Relaxed point defects in TaW8 (R-3)

Each is one defect in a periodic cell, named by the atoms that it adds and removes. Nearby atoms may have rearranged, and its site needn't be the most stable one. Unless it was free, the lattice is the bulk crystal's, which may come from another functional.

Cu in place of one Ta atom (CuTa5W48), relaxed in r2SCAN:
54
Lattice="0 8.9963 2.7552 -7.791 4.4982 -2.7552 -7.791 -8.9963 5.5103" pbc="T T T"
W -6.506 2.286 -0.948
W -6.523 6.719 -0.949
Cu 0 0 0
W -3.893 2.248 -0.02
W -7.793 4.498 0.005
Ta -3.896 6.747 0
W -7.792 8.999 -0.016
W -5.185 0.009 0.912
W -1.298 2.247 0.918
W -9.095 2.264 0.919
W -5.201 4.487 0.918
W -9.076 6.747 0.922
W -5.211 8.998 0.916
W -9.091 11.246 0.925
W -6.484 -2.235 1.83
W -10.379 -0.012 1.831
W -2.556 -0.009 1.807
W -6.503 2.25 1.828
W -10.395 4.508 1.837
W -2.595 4.513 1.832
W -6.487 6.736 1.826
W -10.399 8.994 1.829
W -2.588 8.994 1.835
W -11.693 -2.256 2.744
W -3.897 -2.246 2.739
W -7.791 4.497 2.744
Ta -7.789 -4.503 2.76
W -7.791 0.001 2.766
Ta -3.893 2.246 2.751
Ta -11.689 2.252 2.759
W -11.685 6.744 2.771
W -3.889 6.754 2.767
Ta -7.793 9.001 2.75
W -12.994 -4.496 3.676
W -5.183 -4.496 3.682
W -9.095 -2.238 3.684
W -12.987 -0.015 3.678
W -5.187 -0.01 3.673
W -9.079 2.248 3.682
W -13.026 4.507 3.703
W -5.203 4.51 3.68
W -9.099 6.733 3.681
W -6.491 -6.748 4.585
W -10.371 -4.5 4.594
W -6.506 -2.249 4.589
W -10.381 0.011 4.592
W -6.487 2.234 4.591
W -14.284 2.251 4.593
W -10.397 4.489 4.598
W -7.79 -4.501 5.527
W -7.789 0 5.506
W -11.689 2.25 5.531
W -9.059 -2.221 6.459
W -9.076 2.212 6.459

Cu in place of one W atom (CuTa6W47), relaxed in r2SCAN:
54
Lattice="0 8.9963 2.7552 -7.791 4.4982 -2.7552 -7.791 -8.9963 5.5103" pbc="T T T"
Ta -7.79 4.497 -2.733
W -6.487 2.257 -0.93
W -6.498 6.751 -0.933
Ta -7.793 0.002 -0.001
W -3.898 2.251 -0.014
Cu -7.791 4.496 0.026
Ta -3.901 6.744 0.002
W -7.791 8.994 -0.015
W -5.189 -0.009 0.92
W -1.298 2.247 0.945
W -9.104 2.258 0.928
W -5.205 4.485 0.923
W -9.074 6.748 0.923
W -5.199 9.007 0.926
W -9.085 11.244 0.944
W -6.488 -2.239 1.828
W -10.38 -0.01 1.828
W -2.588 -0.01 1.826
W -6.521 2.276 1.805
W -10.349 4.505 1.806
W -2.586 4.517 1.833
W -6.506 6.714 1.805
W -10.405 8.996 1.827
W -2.603 8.996 1.836
W -11.683 -2.249 2.741
W -3.894 -2.248 2.738
Ta -3.896 2.248 2.75
W -7.792 4.497 2.75
Ta -7.79 -4.498 2.761
W -7.79 0.002 2.77
Ta -11.687 2.251 2.753
W -11.688 6.744 2.769
W -3.897 6.747 2.769
W -12.99 -4.494 3.699
W -5.182 -4.497 3.682
W -9.102 -2.241 3.678
W -12.993 -0.011 3.683
W -5.204 -0.006 3.671
W -9.075 2.254 3.675
W -12.983 4.509 3.677
W -5.204 4.508 3.673
W -9.093 6.737 3.678
W -6.492 -6.744 4.589
W -10.375 -4.513 4.592
W -6.5 -2.246 4.587
W -10.382 0.01 4.586
W -14.279 2.243 4.588
W -6.483 2.239 4.587
W -10.408 4.495 4.591
W -7.791 -4.496 5.524
W -7.793 0 5.49
W -11.682 2.251 5.524
W -9.078 -2.244 6.44
W -9.092 2.236 6.438
